Relaxed surfaces of Ba12CaAu7 (R-3)

Miller indices refer to the conventional cell with roughly a = 16.9 Å, c = 11.5 Å. A slab's termination, or an adsorbate's site, needn't be the most stable one. Unless it was free, the lattice is the bulk crystal's, which may come from another functional.

A (11-20) slab (7 Au, 12 Ba and 1 Ca atoms), relaxed in r2SCAN:
20
Lattice="10.4447 0 0 4.1538 10.6256 0 0 0 24.8888" pbc="T T F"
Ba 6.143 5.606 8.126
Ba 10.368 4.073 9.191
Ba 9.225 8.478 9.941
Au 7.335 3.431 10.045
Au 6.22 7.506 10.616
Ba 4.282 2.511 10.747
Ba 3.093 6.837 11.236
Au 10.327 6.038 11.674
Ba 8.277 0.962 11.897
Au 5.222 0 12.444
Ca 7.299 5.313 12.444
Ba 6.322 9.663 12.992
Au 4.271 4.587 13.215
Ba 11.506 3.789 13.653
Ba 10.316 8.114 14.142
Au 8.379 3.12 14.273
Au 7.263 7.194 14.844
Ba 5.373 2.147 14.948
Ba 4.23 6.553 15.698
Ba 8.456 5.02 16.763

A (11-20) slab with H added as an adsorbate (7 Au, 12 Ba, 1 Ca and 1 H atoms), relaxed in r2SCAN with the first 13 atoms held:
21
Lattice="10.4447 0 0 4.1538 10.6256 0 0 0 24.8888" pbc="T T F"
Ba 6.143 5.606 6.876
Ba 10.368 4.073 7.941
Ba 9.225 8.478 8.691
Au 7.335 3.431 8.795
Au 6.22 7.506 9.366
Ba 4.282 2.511 9.497
Ba 3.093 6.837 9.986
Au 10.327 6.038 10.424
Ba 8.277 0.962 10.647
Au 5.222 0 11.194
Ca 7.299 5.313 11.194
Ba 6.322 9.663 11.742
Au 4.271 4.587 11.965
Ba 11.511 3.773 12.386
Ba 10.352 8.126 12.907
Au 8.359 3.142 12.994
Au 7.269 7.187 13.58
Ba 5.353 2.221 13.763
Ba 4.334 6.302 14.614
Ba 8.221 4.945 15.508
H 5.74 4.277 15.632

A (11-20) slab with H added as an adsorbate (7 Au, 12 Ba, 1 Ca and 1 H atoms), relaxed in r2SCAN with the first 13 atoms held:
21
Lattice="10.4447 0 0 4.1538 10.6256 0 0 0 24.8888" pbc="T T F"
Ba 6.143 5.606 6.876
Ba 10.368 4.073 7.941
Ba 9.225 8.478 8.691
Au 7.335 3.431 8.795
Au 6.22 7.506 9.366
Ba 4.282 2.511 9.497
Ba 3.093 6.837 9.986
Au 10.327 6.038 10.424
Ba 8.277 0.962 10.647
Au 5.222 0 11.194
Ca 7.299 5.313 11.194
Ba 6.322 9.663 11.742
Au 4.271 4.587 11.965
H 13.443 8.438 12.24
Ba 11.507 3.763 12.386
Ba 10.541 8.175 12.825
Au 8.365 3.11 13.033
Au 7.34 7.259 13.495
Ba 5.347 2.147 13.71
Ba 4.133 6.84 14.16
Ba 8.499 5.132 15.43

A (11-20) slab with CO added as an adsorbate (7 Au, 12 Ba, 1 C, 1 Ca and 1 O atoms), relaxed in r2SCAN with the first 13 atoms held:
22
Lattice="10.4447 0 0 4.1538 10.6256 0 0 0 24.8888" pbc="T T F"
Ba 6.143 5.606 6.876
Ba 10.368 4.073 7.941
Ba 9.225 8.478 8.691
Au 7.335 3.431 8.795
Au 6.22 7.506 9.366
Ba 4.282 2.511 9.497
Ba 3.093 6.837 9.986
Au 10.327 6.038 10.424
Ba 8.277 0.962 10.647
Au 5.222 0 11.194
Ca 7.299 5.313 11.194
Ba 6.322 9.663 11.742
Au 4.271 4.587 11.965
Ba 11.515 3.779 12.456
Au 8.309 3.158 13.037
Ba 10.292 8.039 12.979
Au 7.049 7.022 13.65
Ba 5.357 2.171 13.7
C 11.38 5.698 14.129
Ba 3.417 6.534 14.537
O 11.261 6.72 15.054
Ba 9.166 5.235 15.428

A (11-20) slab with CO added as an adsorbate (7 Au, 12 Ba, 1 C, 1 Ca and 1 O atoms), relaxed in r2SCAN with the first 13 atoms held:
22
Lattice="10.4447 0 0 4.1538 10.6256 0 0 0 24.8888" pbc="T T F"
Ba 6.143 5.606 6.876
Ba 10.368 4.073 7.941
Ba 9.225 8.478 8.691
Au 7.335 3.431 8.795
Au 6.22 7.506 9.366
Ba 4.282 2.511 9.497
Ba 3.093 6.837 9.986
Au 10.327 6.038 10.424
Ba 8.277 0.962 10.647
Au 5.222 0 11.194
Ca 7.299 5.313 11.194
Ba 6.322 9.663 11.742
Au 4.271 4.587 11.965
O 3.819 8.935 11.841
C 12.992 8.76 12.062
Ba 11.485 3.807 12.405
Ba 10.523 8.224 12.895
Au 8.338 3.143 13.032
Au 7.217 7.208 13.522
Ba 5.344 2.191 13.715
Ba 3.901 7.152 13.945
Ba 8.412 5.123 15.459

A (11-20) slab (7 Au, 12 Ba and 1 Ca atoms), relaxed in r2SCAN with the first 13 atoms held:
20
Lattice="10.4447 0 0 4.1538 10.6256 0 0 0 24.8888" pbc="T T F"
Ba 6.143 5.606 6.876
Ba 10.368 4.073 7.941
Ba 9.225 8.478 8.691
Au 7.335 3.431 8.795
Au 6.22 7.506 9.366
Ba 4.282 2.511 9.497
Ba 3.093 6.837 9.986
Au 10.327 6.038 10.424
Ba 8.277 0.962 10.647
Au 5.222 0 11.194
Ca 7.299 5.313 11.194
Ba 6.322 9.663 11.742
Au 4.271 4.587 11.965
Ba 11.507 3.788 12.411
Ba 10.32 8.118 12.892
Au 8.372 3.126 13.025
Au 7.269 7.198 13.59
Ba 5.368 2.145 13.701
Ba 4.243 6.553 14.452
Ba 8.451 5.026 15.522

A (11-20) slab (14 Au, 24 Ba and 2 Ca atoms), relaxed in r2SCAN:
40
Lattice="10.4447 0 0 4.1538 10.6256 0 0 0 33.3133" pbc="T T F"
Ba 6.114 5.647 8.102
Ba 10.356 4.129 9.2
Au 7.331 3.484 10.012
Ba 9.177 8.447 9.969
Au 6.191 7.453 10.645
Ba 4.307 2.545 10.698
Ba 3.057 6.892 11.247
Au 10.324 6.044 11.726
Ba 8.239 0.977 11.809
Au 9.353 10.611 12.414
Ca 7.333 5.286 12.474
Ba 6.315 9.621 13.006
Au 4.275 4.63 13.17
Ba 11.517 3.75 13.675
Ba 10.312 8.122 14.233
Au 8.389 2.964 14.338
Ba 5.281 2.125 14.911
Au 7.298 7.198 14.981
Ba 4.216 6.593 15.784
Ba 9.355 0.479 16.327
Ba 8.389 4.834 16.986
Ba 7.237 9.346 17.529
Au 4.155 8.74 18.332
Ba 2.018 3.188 18.402
Au 9.355 2.349 18.975
Ba 11.585 7.816 19.08
Ba 6.227 1.563 19.638
Au 3.025 0.683 20.143
Ba 5.138 6.318 20.307
Ca 10.411 0.027 20.839
Au 2.1 5.327 20.899
Ba 9.505 4.336 21.504
Au 11.574 9.895 21.587
Ba 8.397 9.046 22.067
Ba 2.992 2.768 22.615
Au 5.262 8.485 22.668
Au 10.413 1.828 23.301
Ba 12.721 7.491 23.344
Ba 7.388 1.184 24.113
Ba 5.339 10.291 25.211

A (4-1-32) slab (28 Au, 48 Ba and 4 Ca atoms), relaxed in r2SCAN:
80
Lattice="10.4447 0 0 -2.1371 27.1201 0 0 0 25.9955" pbc="T T F"
Ba 2.245 4.053 7.921
Ba 2.202 14.845 7.899
Ba 8.359 16.799 7.899
Ba -0.05 20.753 7.941
Ba 6.14 2.106 8.021
Au 5.25 15.818 8.049
Au 7.161 19.753 8.015
Ba 2.065 24.964 8.048
Au 3.154 0.934 8.118
Au 5.242 5.196 8.072
Ba -0.069 10.51 8.092
Ba 6.217 12.584 8.104
Au 1.122 17.797 8.14
Au 3.036 21.759 8.051
Ba 6.104 22.76 8.089
Ba 8.269 6.393 8.172
Ba 4.344 8.314 8.166
Ba 0.082 0.011 8.269
Au 7.344 9.523 8.316
Ca 4.138 18.759 8.383
Ba 5.26 15.601 11.228
Ba 7.177 19.843 11.213
Ba 3.16 21.8 11.227
Ba 5.306 5.366 11.286
Ba 1.096 7.393 11.3
Ca 7.321 9.404 11.347
Au -0.103 10.395 11.261
Ba 3.092 11.434 11.319
Au 6.232 12.392 11.285
Ba 1.078 17.702 11.342
Au 6.204 22.938 11.32
Ba 3.083 1.049 11.352
Ba 9.374 3.214 11.405
Au 8.394 6.428 11.358
Au 4.303 8.427 11.375
Ba 9.324 13.447 11.387
Au 4.167 18.685 11.379
Au -0.007 0.097 11.497
Ba -1.199 24.076 11.475
Ba 5.291 26.055 11.461
Au 7.306 9.3 14.499
Ba -0.129 10.462 14.535
Ba 6.361 12.441 14.52
Au 2.996 0.97 14.621
Au 9.35 2.969 14.638
Ba 8.37 6.183 14.591
Ba 4.216 8.348 14.643
Au 0.995 17.832 14.617
Ba 6.283 23.07 14.608
Ca 8.285 27.113 14.649
Ba 6.203 2.004 14.696
Ba 1.994 4.031 14.709
Au -1.042 13.579 14.675
Ba 4.084 18.815 14.654
Au -1.07 24.125 14.711
Ba 2.07 25.084 14.677
Au 5.266 26.122 14.735
Ba 2.002 14.717 14.768
Ba 8.43 16.674 14.783
Ba -0.097 20.916 14.768
Ca 1.024 17.758 17.613
Ba 7.217 9.386 17.727
Au 8.263 26.994 17.679
Ba 2.956 1.083 17.83
Ba 9.475 3.004 17.824
Au 2.058 4.201 17.924
Au 4.145 8.463 17.878
Ba 3.098 11.553 17.948
Ba -0.941 13.757 17.907
Au 2.126 14.758 17.944
Au 4.04 18.72 17.855
Au -0.088 20.7 17.946
Ba -1.054 23.933 17.891
Ba 5.231 26.007 17.903
Ba 1.16 7.291 17.974
Au 8.446 16.764 17.981
Ba 5.054 5.344 18.075
Ba 5.212 15.764 18.054
Ba 7.248 19.718 18.097
Ba 2.961 21.672 18.096

A (10-10) slab (21 Au, 36 Ba and 3 Ca atoms), relaxed in r2SCAN:
60
Lattice="11.4086 0 0 0 16.849 0 0 0 34.6067" pbc="T T F"
Ba 7.496 7.369 8.17
Ba 7.421 11.736 9.359
Ba 11.102 9.108 10.06
Au 5.783 9.156 10.063
Au 9.199 6.597 10.692
Ba 3.82 6.681 10.678
Ba 7.456 3.967 11.24
Au 9.12 10.861 11.832
Ba 3.812 10.882 11.875
Au 1.78 8.44 12.455
Ca 7.473 8.365 12.496
Ba 3.941 15.663 12.78
Au 5.711 5.83 13.126
Ba 11.206 5.958 13.119
Ba 7.52 12.934 13.711
Ba 3.815 3.279 14.027
Ba 11.215 10.306 14.204
Au 5.814 10.27 14.376
Au 2.194 0.586 14.807
Ba 7.527 0.69 14.84
Ba 3.812 7.779 14.933
Au 9.322 7.769 14.997
Au 5.596 15.033 15.409
Ba 0.174 15.008 15.499
Ba 7.482 5.148 15.77
Ba 3.905 12.357 16.119
Ba 0.126 2.394 16.6
Au 5.56 2.559 16.617
Ba 7.666 9.671 17.027
Ca 3.803 0 17.303
Au 9.507 0 17.303
Ba 11.349 7.178 17.58
Au 2.046 14.29 17.99
Ba 7.479 14.455 18.007
Ba 3.701 4.492 18.488
Ba 0.124 11.701 18.836
Ba 7.432 1.841 19.107
Au 2.009 1.816 19.197
Au 9.693 9.08 19.61
Ba 3.794 9.071 19.674
Ba 0.079 16.159 19.767
Au 5.411 16.263 19.799
Au 1.791 6.579 20.231
Ba 7.799 6.543 20.403
Ba 3.79 13.571 20.58
Ba 0.086 3.915 20.896
Ba 7.809 10.891 21.487
Au 1.894 11.019 21.481
Ba 3.664 1.186 21.827
Ca 0.133 8.485 22.11
Au 5.826 8.41 22.151
Ba 3.794 5.967 22.732
Au 9.895 5.988 22.775
Ba 0.15 12.883 23.367
Ba 3.785 10.169 23.929
Au 9.815 10.252 23.915
Au 1.822 7.693 24.544
Ba 7.912 7.741 24.546
Ba 0.185 5.113 25.247
Ba 0.11 9.48 26.436

A (3-1-21) slab (21 Au, 36 Ba and 3 Ca atoms), relaxed in r2SCAN with the first 23 atoms held:
60
Lattice="10.4447 0 0 1.0084 18.0278 0 0 0 30.2039" pbc="T T F"
Ba 5.26 6.84 12.373
Ba 9.285 4.699 12.865
Au 6.187 3.671 12.962
Ba 3.053 2.753 13.215
Au 10.319 1.684 13.264
Ca 7.299 0.76 13.548
Au 5.288 17.864 13.832
Ba 2.109 16.795 13.882
Au 9.42 15.878 14.134
Ba 6.322 14.849 14.231
Ba 10.347 12.708 14.723
Ba 4.093 10.591 14.991
Au 1.019 9.699 15.376
Ba 8.47 8.556 15.603
Au 9.376 5.457 16.031
Ba 1.969 6.628 15.951
Ba 6.339 4.286 16.111
Ba 10.282 2.359 16.459
Au 7.289 1.215 16.686
Ba 4.215 0.323 17.07
Ba 9.414 16.234 17.339
Ba 2.994 14.093 17.831
Au 10.341 13.065 17.927
Ba 6.031 13.179 7.863
Au 3.109 11.889 8.029
Ba 10.396 11.227 8.184
Au 7.166 10.281 8.385
Ba 8.36 7.366 8.862
Au 1.119 8.409 8.944
Ca 4.198 9.265 8.948
Au 5.26 6.391 9.199
Ba 2.183 5.473 9.264
Ba 6.192 3.27 9.797
Ba 10.384 1.265 10.12
Au 7.357 0.347 10.553
Ba 5.343 17.193 10.653
Ba 9.24 15.26 10.936
Au 6.196 14.111 10.977
Ba 3.181 12.907 11.06
Ba 7.189 11.071 11.483
Au 4.177 9.886 11.852
Ba 1.07 8.94 12.12
Ba 7.207 12.117 18.186
Au 4.009 11.081 18.252
Ca 1.001 10.109 18.517
Au 8.425 9.166 18.805
Ba 5.228 8.163 18.873
Ba 9.488 6.155 19.219
Au 2.131 7.135 19.154
Ba 3.106 4.038 19.659
Ba 7.247 1.867 19.865
Au 4.175 1.001 20.225
Ba 2.17 17.951 20.506
Au 3.052 14.92 20.943
Ba 6.069 15.999 20.93
Ba 10.458 13.777 21.051
Ba 3.946 11.863 21.394
Au 0.934 10.721 21.492
Ba 8.359 9.776 21.906
Ba 2.104 7.871 22.222
